Relaxed point defects in Sr2BiVO6 (Cmc21)

Each is one defect in a periodic cell, named by the atoms that it adds and removes. Nearby atoms may have rearranged, and its site needn't be the most stable one. Unless it was free, the lattice is the bulk crystal's, which may come from another functional.

One O vacancy (Bi6O35Sr12V6, charge +2), loosely relaxed in r2SCAN:
59
Lattice="-4.7059 6.1489 -5.715 -4.7059 -6.1489 -5.715 -9.4117 0 5.715" pbc="T T T"
O -9.453 0.723 -9.497
Sr -7.56 -1.394 -8.597
O -6.041 -0.166 -7.085
O -15.482 -0.028 -7.079
O -12.792 -0.035 -7.135
O -9.487 2.374 -7.137
O -8.104 -3.204 -6.761
O -9.335 -0.73 -6.679
O -6.161 3.083 -6.701
V -9.407 -2.331 -6.018
Sr -7.65 1.293 -5.812
Sr -11.283 1.319 -5.697
Sr -6.506 -4.727 -5.647
Bi -14.13 -1.036 -5.585
Bi -4.7 -1.027 -5.578
O -9.343 -2.347 -4.297
O -6.11 0.204 -4.282
O -12.775 0.042 -4.206
O -15.475 0.065 -4.227
O -4.786 3.731 -4.244
O -3.38 0.164 -3.97
O -6.067 -3.033 -3.88
O -10.731 3.135 -3.873
O -12.648 -3.194 -3.776
O -3.293 -3.095 -3.774
O -9.457 0.685 -3.799
O -7.991 3 -3.808
V -14.074 -3.874 -3.102
V -4.718 -3.821 -3.136
V -9.401 2.281 -3.138
Sr -11.219 -1.34 -2.856
Sr -7.515 -1.317 -2.851
Bi -4.892 1.278 -2.915
Sr -6.563 4.853 -2.861
Sr -12.31 4.793 -2.772
Bi -9.452 -5.091 -2.717
Bi -14.125 1.003 -2.721
O -14.104 -3.776 -1.375
O -5.681 -0.084 -1.388
O -9.429 2.315 -1.42
O -12.741 -0.078 -1.284
O -10.714 -3.024 -0.993
O -7.945 -3.028 -0.985
O -9.289 -0.666 -0.925
O -12.797 3.135 -0.916
O -6.149 3.147 -0.946
V -9.329 -2.278 -0.295
V -14.217 3.845 -0.258
Sr -12.223 -4.732 0.028
Sr -7.542 1.329 0.004
Sr -11.269 1.387 0.062
Bi -4.869 -1.224 0.333
O -3.396 0.012 1.3
O -9.361 -2.363 1.43
O -6.132 -0.031 1.518
O -10.716 3.068 1.89
O -9.436 0.656 1.99
Sr -11.167 -1.387 2.782
O -9.582 -0.688 4.829

One O vacancy (Bi6O35Sr12V6, charge +1, atomic moments summing to 0.6 μB), loosely relaxed in r2SCAN:
59
Lattice="-4.7059 6.1489 -5.715 -4.7059 -6.1489 -5.715 -9.4117 0 5.715" pbc="T T T"
O -9.432 0.697 -9.489
Sr -7.562 -1.366 -8.566
O -12.776 -0.058 -7.125
O -6.051 -0.096 -7.084
O -15.478 -0.039 -7.086
O -9.434 2.347 -7.112
O -8.034 -3.088 -6.669
O -9.395 -0.707 -6.656
O -6.124 3.113 -6.679
V -9.416 -2.306 -5.994
Sr -6.502 -4.74 -5.651
Sr -11.276 1.329 -5.714
Sr -7.579 1.332 -5.731
Bi -14.13 -1.032 -5.602
Bi -4.693 -1.037 -5.593
O -9.406 -2.333 -4.273
O -4.732 3.778 -4.253
O -15.476 0.054 -4.226
O -12.777 0.054 -4.231
O -6.035 0.133 -4.231
O -10.791 3.073 -3.858
O -12.703 -3.15 -3.798
O -6.061 -3.075 -3.829
O -3.282 -3.124 -3.772
O -9.422 0.69 -3.803
O -8.035 3.053 -3.834
V -9.42 2.293 -3.151
V -14.103 -3.877 -3.115
V -4.696 -3.853 -3.114
Sr -11.255 -1.337 -2.855
Sr -7.559 -1.328 -2.867
Sr -6.56 4.809 -2.859
Bi -4.733 1.067 -2.759
Sr -12.278 4.799 -2.819
Bi -9.422 -5.103 -2.73
Bi -14.128 1.03 -2.74
O -14.107 -3.807 -1.392
O -5.999 -0.09 -1.362
O -9.428 2.334 -1.431
O -12.762 -0.062 -1.346
O -10.779 -3.011 -0.962
O -8.006 -3.04 -0.989
O -6.109 3.103 -0.956
O -9.359 -0.668 -0.932
O -12.753 3.15 -0.936
V -9.378 -2.274 -0.29
V -14.161 3.869 -0.26
Sr -12.241 -4.775 0.022
Sr -7.58 1.327 0
Sr -11.272 1.37 0.016
Bi -4.774 -1.106 0.201
O -9.382 -2.336 1.436
O -3.363 0.081 1.389
O -6.073 0.006 1.493
O -12.74 0.05 1.558
O -10.777 3.033 1.908
O -9.422 0.66 1.96
Sr -11.184 -1.38 2.805
O -9.515 -0.665 4.818

One Sr vacancy (Bi6O36Sr11V6, charge -2), loosely relaxed in r2SCAN:
59
Lattice="-4.7059 6.1489 -5.715 -4.7059 -6.1489 -5.715 -9.4117 0 5.715" pbc="T T T"
O -9.538 0.566 -9.302
Sr -7.582 -1.297 -8.688
O -15.301 -0.252 -7.168
O -6.083 -0.132 -7.083
O -12.649 0.025 -7.06
O -9.433 2.358 -7.068
O -8.003 -3.092 -6.67
O -6.129 2.966 -6.681
O -9.314 -0.688 -6.618
V -9.359 -2.296 -5.99
Sr -6.396 -4.898 -5.717
Sr -7.601 1.262 -5.708
Sr -11.257 1.43 -5.664
Bi -14.028 -1.059 -5.602
Bi -4.718 -1.107 -5.625
O -9.366 -2.309 -4.266
O -4.766 3.763 -4.289
O -15.346 -0.069 -4.208
O -6.046 0.046 -4.23
O -12.68 0.114 -4.213
O -6.115 -3.163 -3.803
O -12.75 -3.065 -3.826
O -9.427 0.734 -3.792
O -10.804 3.116 -3.753
O -8.015 3.067 -3.806
O -3.358 -3.174 -3.707
V -14.181 -3.799 -3.183
V -4.734 -3.928 -3.084
V -9.412 2.335 -3.122
Sr -11.242 -1.353 -2.856
Sr -7.518 -1.361 -2.843
Bi -14.144 0.995 -2.78
Bi -4.674 1.018 -2.759
Sr -6.531 4.862 -2.829
Bi -9.405 -5.12 -2.681
O -14.336 -3.612 -1.51
O -12.789 -0.123 -1.383
O -3.354 -0.079 -1.369
O -6.06 -0.021 -1.38
O -9.401 2.343 -1.403
O -10.664 -2.983 -1.027
O -12.758 3.11 -0.974
O -7.919 -2.921 -0.902
O -9.388 -0.597 -0.922
O -6.084 3.152 -0.941
V -9.367 -2.218 -0.269
V -14.187 3.788 -0.299
Sr -11.267 1.302 -0.036
Sr -7.572 1.374 0.008
Bi -4.734 -0.999 0.147
O -9.416 -2.269 1.46
O -12.757 0.035 1.465
O -6.085 0.137 1.472
O -3.365 0.075 1.488
O -10.836 3.05 1.724
O -9.433 0.71 1.953
Sr -11.321 -1.435 2.853
Sr -7.631 -1.199 2.944
O -9.618 -0.789 4.731

One Sr vacancy (Bi6O36Sr11V6, charge -1, atomic moments summing to 0.9 μB), loosely relaxed in r2SCAN:
59
Lattice="-4.7059 6.1489 -5.715 -4.7059 -6.1489 -5.715 -9.4117 0 5.715" pbc="T T T"
O -9.544 0.547 -9.282
Sr -7.622 -1.298 -8.661
O -15.281 -0.28 -7.159
O -6.078 -0.121 -7.075
O -9.414 2.371 -7.074
O -12.665 -0.018 -7.037
O -8.004 -3.086 -6.669
O -6.112 2.924 -6.712
O -9.328 -0.686 -6.559
V -9.362 -2.312 -5.97
Sr -6.364 -4.891 -5.74
Sr -7.607 1.266 -5.682
Sr -11.222 1.436 -5.665
Bi -4.721 -1.118 -5.595
Bi -14.017 -0.993 -5.57
O -4.767 3.734 -4.305
O -9.374 -2.375 -4.241
O -15.349 -0.067 -4.19
O -6.042 0.031 -4.223
O -12.701 0.132 -4.211
O -12.814 -2.947 -3.929
O -6.082 -3.16 -3.83
O -10.8 3.14 -3.763
O -8.022 3.07 -3.812
O -3.337 -3.205 -3.729
O -9.458 0.746 -3.733
V -14.197 -3.739 -3.221
V -4.718 -3.938 -3.092
V -9.42 2.363 -3.104
Sr -11.227 -1.354 -2.848
Sr -7.506 -1.391 -2.842
Bi -4.67 1.008 -2.758
Sr -6.515 4.837 -2.837
Bi -9.4 -5.125 -2.706
Bi -14.151 0.99 -2.723
O -14.313 -3.564 -1.545
O -12.801 -0.108 -1.379
O -3.355 -0.093 -1.356
O -6.052 -0.035 -1.368
O -9.402 2.431 -1.379
O -10.641 -3.027 -1.066
O -12.765 3.085 -1.005
O -6.071 3.14 -0.953
O -14.327 5.337 -0.998
O -7.909 -2.939 -0.902
O -9.405 -0.623 -0.92
V -9.366 -2.247 -0.276
V -14.187 3.764 -0.315
Sr -11.259 1.302 -0.03
Sr -7.574 1.387 -0.006
Bi -4.732 -0.993 0.145
O -9.426 -2.295 1.454
O -12.756 0.02 1.468
O -3.362 0.098 1.502
O -6.073 0.174 1.494
O -10.887 3.07 1.724
O -9.404 0.77 1.924
Sr -11.334 -1.463 2.85
Sr -7.658 -1.203 2.925

One V vacancy (Bi6O36Sr12V5, charge -5), loosely relaxed in r2SCAN:
59
Lattice="-4.7059 6.1489 -5.715 -4.7059 -6.1489 -5.715 -9.4117 0 5.715" pbc="T T T"
O -9.388 0.218 -9.74
Sr -11.129 -1.168 -8.652
Sr -7.678 -1.226 -8.677
O -6.192 -0.026 -7.208
O -12.712 -0.013 -7.078
O -15.44 -0.108 -7.046
O -8.167 -3.047 -6.775
O -6.028 2.973 -6.767
O -9.422 -0.599 -6.582
O -9.313 2.875 -6.433
V -9.453 -2.242 -6.001
Sr -11.141 1.43 -5.762
Sr -7.558 1.343 -5.733
Bi -14.014 -1.016 -5.618
Sr -6.448 -4.807 -5.485
Bi -4.751 -1.413 -5.264
O -6.259 -2.692 -4.428
O -9.429 -2.342 -4.279
O -15.376 0.022 -4.272
O -12.666 0.074 -4.281
O -4.741 3.526 -4.331
O -6.071 0.196 -4.111
O -12.745 -3.083 -3.782
O -9.409 0.681 -3.747
O -10.816 3.053 -3.671
O -7.99 3.058 -3.617
V -14.136 -3.874 -3.144
V -9.406 2.279 -3.062
Sr -7.475 -1.419 -2.931
Sr -11.229 -1.31 -2.857
Sr -12.299 4.866 -2.813
Bi -9.452 -5.095 -2.747
Bi -4.699 1.047 -2.664
Bi -14.103 0.963 -2.65
O -14.121 -3.918 -1.432
O -12.664 -0.07 -1.443
O -6.103 -0.16 -1.33
O -3.351 -0.189 -1.304
O -9.445 2.245 -1.343
O -14.118 5.317 -1.054
O -10.697 -3.099 -1.028
O -12.671 3.046 -0.974
O -7.953 -2.965 -0.918
O -9.46 -0.672 -0.918
O -6.197 3.219 -0.904
V -9.399 -2.281 -0.28
V -14.096 3.753 -0.322
Sr -11.315 1.232 0.045
Sr -7.548 1.317 0.005
Bi -4.72 -1.224 0.065
Sr -12.393 -4.797 0.25
O -12.633 -2.692 1.273
O -9.401 -2.31 1.443
O -12.756 0.165 1.637
O -6.221 0.22 1.619
O -3.341 0.156 1.591
O -9.401 0.699 1.854
O -10.828 3.026 1.922
Sr -11.409 -1.508 2.847

One V vacancy (Bi6O36Sr12V5, charge -4, atomic moments summing to 0.9 μB), loosely relaxed in r2SCAN:
59
Lattice="-4.7059 6.1489 -5.715 -4.7059 -6.1489 -5.715 -9.4117 0 5.715" pbc="T T T"
O -9.363 0.263 -9.726
Sr -7.689 -1.248 -8.683
Sr -11.125 -1.146 -8.645
O -6.102 -0.18 -7.097
O -15.463 -0.124 -7.012
O -12.726 -0.015 -7.036
O -8.176 -3.056 -6.782
O -6.047 2.906 -6.817
O -9.397 -0.59 -6.576
O -9.323 2.899 -6.451
V -9.441 -2.232 -5.99
Sr -7.605 1.344 -5.733
Sr -11.149 1.447 -5.732
Bi -14.032 -1.01 -5.586
Sr -6.443 -4.781 -5.499
Bi -4.759 -1.227 -5.314
O -6.243 -2.572 -4.551
O -4.766 3.542 -4.358
O -9.41 -2.342 -4.266
O -15.391 0.059 -4.211
O -12.672 0.077 -4.208
O -6.05 0.235 -4.136
O -12.751 -3.099 -3.792
O -9.378 0.688 -3.743
O -10.804 3.044 -3.667
O -7.978 3.069 -3.63
V -9.385 2.286 -3.058
Sr -7.47 -1.392 -2.924
Sr -11.231 -1.371 -2.838
Sr -12.303 4.84 -2.812
Bi -9.463 -5.113 -2.727
Bi -14.084 0.919 -2.617
Bi -4.692 1.094 -2.64
O -14.125 -3.95 -1.452
O -12.733 -0.213 -1.338
O -6.086 -0.127 -1.346
O -3.333 -0.144 -1.322
O -9.423 2.252 -1.336
O -14.151 5.267 -1.065
O -10.673 -3.145 -1.03
O -12.696 2.981 -0.996
O -7.939 -2.948 -0.92
O -9.491 -0.692 -0.919
O -6.188 3.241 -0.893
V -14.123 3.7 -0.355
V -9.398 -2.298 -0.275
Sr -11.275 1.219 0.037
Sr -7.527 1.331 0.022
Bi -4.701 -1.197 0.064
Sr -12.39 -4.777 0.229
O -12.655 -2.575 1.13
O -9.417 -2.35 1.45
O -12.787 0.189 1.614
O -6.206 0.177 1.622
O -3.328 0.179 1.601
O -9.412 0.681 1.839
O -10.84 3.012 1.908
V -9.44 2.256 2.557
Sr -11.424 -1.503 2.842

One Bi vacancy (Bi5O36Sr12V6, charge -3), loosely relaxed in r2SCAN:
59
Lattice="-4.7059 6.1489 -5.715 -4.7059 -6.1489 -5.715 -9.4117 0 5.715" pbc="T T T"
O -9.42 0.595 -9.465
Sr -7.49 -1.36 -8.547
O -6.223 0.136 -7.301
O -12.772 -0.058 -7.138
O -15.479 -0.019 -7.141
O -9.423 2.261 -7.081
O -8.05 -3.039 -6.634
O -9.458 -0.69 -6.638
O -6.088 3.198 -6.622
V -9.437 -2.28 -5.966
Sr -6.553 -4.814 -5.727
Bi -14.15 -1.087 -5.654
Sr -11.27 1.286 -5.69
Sr -7.458 1.308 -5.701
O -12.789 -0.06 -4.355
O -15.496 -0.033 -4.363
O -9.401 -2.299 -4.249
O -4.703 3.86 -4.242
O -6.241 0.291 -4.004
O -12.627 -3.195 -3.789
O -9.492 0.681 -3.821
O -10.869 3.032 -3.772
O -8.093 3.065 -3.776
O -6.136 -3.254 -3.727
O -3.3 -3.221 -3.735
V -4.708 -3.953 -3.087
V -9.468 2.263 -3.128
Sr -7.468 -1.356 -2.888
Sr -12.298 4.866 -2.86
Bi -9.399 -5.094 -2.768
Sr -11.291 -1.308 -2.842
Bi -4.71 1.016 -2.785
Sr -6.56 4.801 -2.846
Bi -14.127 1.013 -2.719
O -12.603 0.153 -1.593
O -14.092 -3.926 -1.446
O -9.434 2.265 -1.41
O -6.052 -0.206 -1.274
O -3.335 -0.17 -1.263
O -10.769 -3.031 -0.959
O -9.34 -0.691 -0.989
O -7.989 -3.064 -0.909
O -6.148 3.129 -0.891
O -12.699 3.24 -0.918
V -9.38 -2.27 -0.292
V -14.111 3.947 -0.247
Sr -12.254 -4.781 0.024
Sr -11.376 1.316 0.012
Sr -7.565 1.267 -0.038
Bi -4.685 -1.091 0.139
O -9.424 -2.244 1.423
O -6.042 0.085 1.496
O -3.332 0.083 1.503
O -12.6 0.294 1.707
O -9.334 0.639 1.877
O -10.703 3.045 1.886
V -9.347 2.234 2.557
Sr -11.355 -1.339 2.827
O -9.416 -0.596 4.822

One Bi vacancy (Bi5O36Sr12V6, charge -2, atomic moments summing to 0.9 μB), loosely relaxed in r2SCAN:
59
Lattice="-4.7059 6.1489 -5.715 -4.7059 -6.1489 -5.715 -9.4117 0 5.715" pbc="T T T"
O -9.423 0.649 -9.471
Sr -7.492 -1.363 -8.553
O -6.214 0.105 -7.257
O -12.783 -0.057 -7.139
O -15.491 -0.006 -7.136
O -9.431 2.286 -7.081
O -8.084 -3.12 -6.708
O -9.459 -0.742 -6.669
O -6.097 3.21 -6.633
V -9.451 -2.337 -6.015
Sr -6.533 -4.795 -5.702
Sr -11.282 1.281 -5.701
Sr -7.475 1.345 -5.731
Bi -14.161 -1.077 -5.634
O -9.407 -2.343 -4.297
O -12.79 -0.059 -4.335
O -15.501 -0.016 -4.346
O -4.713 3.825 -4.223
O -6.232 0.373 -3.969
O -12.625 -3.224 -3.794
O -9.462 0.675 -3.838
O -10.855 3.024 -3.793
O -8.097 3.078 -3.812
O -6.139 -3.194 -3.741
O -3.305 -3.16 -3.725
V -4.715 -3.9 -3.09
V -9.454 2.261 -3.143
Sr -7.53 -1.349 -2.902
Sr -11.294 -1.33 -2.846
Sr -12.292 4.846 -2.846
Sr -6.567 4.799 -2.847
Bi -9.405 -5.088 -2.748
Bi -4.705 0.945 -2.7
Bi -14.124 0.992 -2.681
O -12.59 0.134 -1.56
O -14.099 -3.905 -1.438
O -9.422 2.269 -1.427
O -6.021 -0.192 -1.293
O -3.361 -0.154 -1.278
O -10.739 -3.033 -0.974
O -9.318 -0.684 -0.988
O -6.155 3.067 -0.953
O -7.963 -3.045 -0.94
O -12.711 3.241 -0.913
V -9.356 -2.27 -0.3
V -14.12 3.94 -0.227
Sr -12.247 -4.746 0.037
Sr -7.588 1.255 -0.019
Sr -11.355 1.354 -0.004
Bi -4.685 -1.113 0.196
O -9.401 -2.263 1.416
O -6.039 0.05 1.491
O -3.34 0.065 1.488
O -12.601 0.356 1.745
O -9.369 0.627 1.904
O -10.691 3.054 1.874
V -9.354 2.231 2.567
Sr -11.284 -1.337 2.831
O -9.434 -0.598 4.857

One interstitial O atom (Bi6O37Sr12V6, charge -2), loosely relaxed in r2SCAN:
61
Lattice="-4.7059 6.1489 -5.715 -4.7059 -6.1489 -5.715 -9.4117 0 5.715" pbc="T T T"
O -9.234 0.586 -9.569
Sr -7.512 -1.317 -8.62
Sr -11.168 -1.182 -8.631
O -9.123 2.47 -7.195
O -12.782 -0.18 -7.116
O -5.982 -0.158 -7.11
O -15.454 -0.022 -7.116
O -8.034 -3.079 -6.771
O -9.314 -0.658 -6.701
O -5.994 2.958 -6.613
V -9.366 -2.268 -6.056
Sr -11.22 1.416 -5.921
Sr -6.54 -4.822 -5.764
Sr -7.536 1.233 -5.715
Bi -14.127 -1.041 -5.623
Bi -4.637 -1.204 -5.531
O -5.806 -2.863 -4.41
O -9.308 -2.309 -4.334
O -12.747 0.118 -4.343
O -4.652 3.791 -4.267
O -6.021 -0.046 -4.249
O -15.44 0.071 -4.247
O -3.408 -3.146 -3.917
O -9.505 0.756 -3.909
O -10.775 3.183 -3.856
O -12.667 -2.996 -3.844
O -7.981 3.033 -3.838
V -4.877 -3.982 -3.163
V -14.022 -3.82 -3.178
V -9.423 2.338 -3.206
Sr -11.148 -1.202 -2.95
Sr -7.322 -1.763 -2.899
Bi -9.29 -5.129 -2.775
Bi -4.733 0.985 -2.779
O -6.583 -4.386 -2.678
Bi -14.056 1.012 -2.727
O -14.041 -3.851 -1.459
O -12.623 0.008 -1.479
O -9.427 2.335 -1.484
O -6.125 -0.12 -1.437
O -3.428 -0.087 -1.367
O -10.796 -2.924 -0.973
O -6.095 3.19 -0.975
O -9.466 -0.54 -0.874
O -12.629 3.189 -0.947
O -14.22 5.421 -0.945
O -8.015 -2.856 -0.719
V -14.068 3.834 -0.271
V -9.478 -2.134 -0.206
Sr -7.561 1.365 -0.09
Sr -12.217 -4.731 0.045
Sr -11.226 1.304 0.017
Bi -4.793 -1.068 0.107
O -3.379 -0.014 1.402
O -6.059 0.147 1.441
O -9.568 -2.169 1.514
O -12.72 0.037 1.529
O -9.231 0.753 1.849
O -10.752 3.024 1.888
Sr -7.606 -1.229 2.839
Sr -11.485 -1.601 2.984

One interstitial O atom (Bi6O37Sr12V6, charge -1, atomic moments summing to 0.9 μB), loosely relaxed in r2SCAN:
61
Lattice="-4.7059 6.1489 -5.715 -4.7059 -6.1489 -5.715 -9.4117 0 5.715" pbc="T T T"
O -9.244 0.598 -9.524
Sr -7.521 -1.343 -8.613
O -9.176 2.369 -7.161
O -12.734 -0.103 -7.12
O -6.001 -0.134 -7.111
O -15.431 -0.034 -7.116
O -8.023 -3.086 -6.741
O -9.335 -0.683 -6.699
O -6.024 2.99 -6.641
V -9.372 -2.286 -6.044
Sr -11.227 1.434 -5.888
Sr -6.548 -4.851 -5.74
Sr -7.538 1.243 -5.695
Bi -4.633 -1.095 -5.606
Bi -14.093 -1.026 -5.633
O -5.769 -2.876 -4.37
O -9.329 -2.32 -4.32
O -6.011 -0.011 -4.256
O -12.731 0.131 -4.317
O -4.663 3.787 -4.278
O -15.432 0.07 -4.248
O -3.34 -3.161 -3.852
O -9.506 0.72 -3.881
O -10.786 3.141 -3.863
O -12.681 -3.022 -3.838
O -8 3.006 -3.845
V -4.762 -3.961 -3.151
V -14.042 -3.834 -3.165
V -9.436 2.309 -3.197
O -6.629 -4.137 -2.87
Sr -7.368 -1.654 -2.895
Sr -11.168 -1.24 -2.931
Sr -6.513 4.832 -2.904
Bi -9.321 -5.123 -2.795
Bi -14.073 1.025 -2.755
Bi -4.72 1.008 -2.759
O -9.433 2.34 -1.476
O -14.057 -3.852 -1.445
O -6.11 -0.095 -1.435
O -3.413 -0.085 -1.37
O -12.691 -0.046 -1.431
O -10.767 -2.965 -0.982
O -12.657 3.154 -0.965
O -6.093 3.152 -0.973
O -9.489 -0.551 -0.881
O -14.188 5.425 -0.947
O -7.984 -2.833 -0.74
V -14.081 3.829 -0.284
V -9.459 -2.149 -0.219
Sr -7.569 1.357 -0.071
Sr -12.205 -4.743 0.012
Sr -11.222 1.324 0.013
Bi -4.786 -1.071 0.098
O -3.379 -0.037 1.424
O -6.057 0.124 1.436
O -9.535 -2.208 1.5
O -12.73 0.05 1.494
O -9.268 0.733 1.867
O -10.761 3.021 1.886
Sr -7.584 -1.257 2.839
Sr -11.398 -1.491 2.952

One interstitial Sr atom (Bi6O36Sr13V6, charge +2), loosely relaxed in r2SCAN:
61
Lattice="-4.7059 6.1489 -5.715 -4.7059 -6.1489 -5.715 -9.4117 0 5.715" pbc="T T T"
O -9.341 0.584 -9.607
Sr -7.611 -1.155 -8.901
O -12.718 -0.035 -7.135
O -15.422 0.151 -7.124
O -9.416 2.01 -7.139
O -5.943 2.843 -6.743
O -8.728 -1.093 -6.575
O -11.003 -2.828 -6.446
O -8.326 -3.76 -6.337
V -9.431 -2.525 -5.871
Sr -6.504 -2.203 -5.849
Sr -11.46 1.569 -5.752
Bi -14.133 -0.916 -5.667
Sr -7.44 1.155 -5.74
O -5.835 -0.327 -4.285
O -12.77 0.104 -4.289
O -15.467 0.267 -4.343
O -4.812 3.797 -4.28
O -9.353 -2.393 -4.17
O -8 2.886 -4.016
O -3.545 -3.075 -3.813
O -10.771 2.987 -3.784
O -6.345 -3.423 -3.677
O -9.364 0.56 -3.734
O -12.677 -3.074 -3.458
V -9.349 2.209 -3.192
V -4.815 -4.018 -3.134
Sr -11.175 -1.188 -2.991
Bi -9.31 -5.13 -2.878
V -14.136 -3.797 -2.947
Bi -4.664 0.831 -2.768
Bi -14.076 1.081 -2.778
Sr -6.691 4.555 -2.805
Sr -12.192 4.834 -2.757
Sr -7.607 -1.287 -2.699
O -3.449 -0.426 -1.472
O -15.19 -0.303 -1.515
O -12.399 0.288 -1.469
O -9.193 2.427 -1.499
O -6.108 -0.007 -1.331
O -14.352 -3.809 -1.195
O -8.422 -3.039 -1.04
O -14.23 5.328 -1.001
O -12.567 3.235 -0.808
O -9.215 -0.465 -0.715
O -11.185 -2.379 -0.569
V -14.1 3.759 -0.276
V -9.517 -2.054 -0.154
Sr -12.232 -4.601 -0.064
Bi -13.275 -0.963 -0.032
Sr -1.808 0.702 0.001
Sr -10.989 1.581 0.044
Bi -4.86 -1.191 0.11
Sr -7.546 1.384 0.155
O -9.275 -2.281 1.522
O -3.414 -0.257 1.459
O -6.058 0.019 1.487
O -12.396 0.163 1.483
O -10.752 3.156 2.025
O -9.362 0.795 2.064
Sr -11.241 -1.559 2.864

One interstitial V atom (Bi6O36Sr12V7, charge +5), loosely relaxed in r2SCAN:
61
Lattice="-4.7059 6.1489 -5.715 -4.7059 -6.1489 -5.715 -9.4117 0 5.715" pbc="T T T"
O -9.084 0.938 -9.58
Sr -7.488 -1.017 -8.549
O -15.452 0.153 -7.187
O -12.751 -0.021 -7.129
O -5.832 -0.007 -7.032
O -9.368 1.89 -6.958
O -7.827 -3.244 -6.782
O -9.307 -0.975 -6.707
O -6.103 3.169 -6.635
V -9.297 -2.566 -6.101
Sr -11.596 1.75 -5.821
Bi -14.179 -0.872 -5.676
Sr -6.443 -4.94 -5.608
Sr -7.397 1.207 -5.589
O -9.499 -2.627 -4.392
O -12.794 0.227 -4.361
O -15.464 0.291 -4.261
O -4.619 3.85 -4.213
O -13.071 -2.997 -3.932
O -7.923 2.965 -3.872
O -10.618 3.1 -3.842
O -5.911 -0.114 -3.723
O -9.319 0.579 -3.676
O -6.559 -3.734 -3.267
O -4.022 -2.39 -3.336
Sr -11.354 -1.314 -3.204
Bi -3.865 1.922 -3.12
V -9.289 2.211 -3.129
Bi -9.268 -5.103 -2.867
V -4.922 -3.936 -2.877
Sr -7.978 -1.471 -2.856
Bi -14.055 1.202 -2.827
Sr -12.178 4.849 -2.827
Sr -6.539 4.696 -2.674
V -4.876 -0.946 -2.643
O -3.719 -0.075 -1.665
O -12.555 0.038 -1.616
O -5.948 -1.571 -1.505
O -14.153 -3.717 -1.418
O -9.202 2.408 -1.439
O -8.813 -3.171 -1.176
O -5.856 2.752 -1.201
O -12.751 3.169 -0.961
O -9.254 -0.527 -0.768
O -11.391 -2.315 -0.408
V -14.121 3.919 -0.27
V -9.689 -2.085 -0.174
Bi -13.666 -1.083 -0.24
Sr -11.097 1.394 -0.221
Sr -12.227 -4.683 -0.11
Sr -7.497 1.346 0.1
Bi -4.527 -1.474 0.522
O -5.934 -0.116 1.322
O -12.672 0.178 1.333
O -9.278 -2.341 1.477
O -3.177 -0.149 1.471
O -9.396 0.667 2.067
O -11.234 2.763 2.066
V -9.589 2.278 2.605
Sr -11.077 -1.273 2.798
O -9.464 -0.625 4.812

One interstitial V atom (Bi6O36Sr12V7, charge +4, atomic moments summing to 0.9 μB), loosely relaxed in r2SCAN:
61
Lattice="-4.7059 6.1489 -5.715 -4.7059 -6.1489 -5.715 -9.4117 0 5.715" pbc="T T T"
O -9.039 1.052 -9.566
Sr -7.565 -0.951 -8.569
O -15.468 0.061 -7.173
O -12.787 -0.131 -7.12
O -5.873 -0.021 -7.08
O -9.337 2.044 -6.931
O -7.78 -3.057 -6.723
O -9.447 -0.883 -6.709
O -6.056 3.147 -6.613
V -9.315 -2.473 -6.094
Sr -11.455 1.471 -5.785
Bi -14.206 -0.973 -5.654
Sr -6.472 -4.906 -5.593
Sr -7.393 1.22 -5.591
O -9.516 -2.572 -4.396
O -12.793 0.081 -4.319
O -15.458 0.256 -4.276
O -4.634 3.881 -4.186
O -5.99 -0.324 -4.068
O -12.995 -3.106 -3.969
O -10.702 3.041 -3.882
O -7.985 2.956 -3.925
O -9.361 0.573 -3.724
O -6.524 -3.634 -3.236
O -4.032 -2.262 -3.247
V -9.347 2.207 -3.175
Sr -11.365 -1.429 -3.072
Bi -3.751 1.948 -2.994
V -4.882 -3.807 -2.864
Bi -9.293 -5.152 -2.823
Sr -7.912 -1.51 -2.832
V -4.872 -0.65 -2.754
Bi -14.03 1.141 -2.839
Sr -12.205 4.787 -2.847
Sr -6.616 4.612 -2.73
O -12.592 -0.001 -1.553
O -3.502 0.061 -1.622
O -9.241 2.369 -1.475
O -14.136 -3.758 -1.441
O -6.03 -0.785 -1.429
O -5.794 2.749 -1.219
O -8.592 -3.234 -1.051
O -12.693 3.175 -0.893
O -9.278 -0.614 -0.785
O -11.281 -2.507 -0.609
V -9.639 -2.192 -0.174
Bi -13.807 -1.073 -0.183
Sr -11.1 1.314 -0.193
V -14.087 3.914 -0.234
Sr -12.24 -4.741 -0.132
Sr -7.438 1.204 -0.068
Bi -4.598 -1.367 0.388
O -5.956 -0.099 1.399
O -12.763 0.169 1.389
O -9.39 -2.376 1.521
O -3.223 -0.128 1.461
O -11.165 2.786 2.043
O -9.435 0.605 2.053
V -9.543 2.227 2.579
Sr -11.121 -1.276 2.892
O -9.432 -0.629 4.85
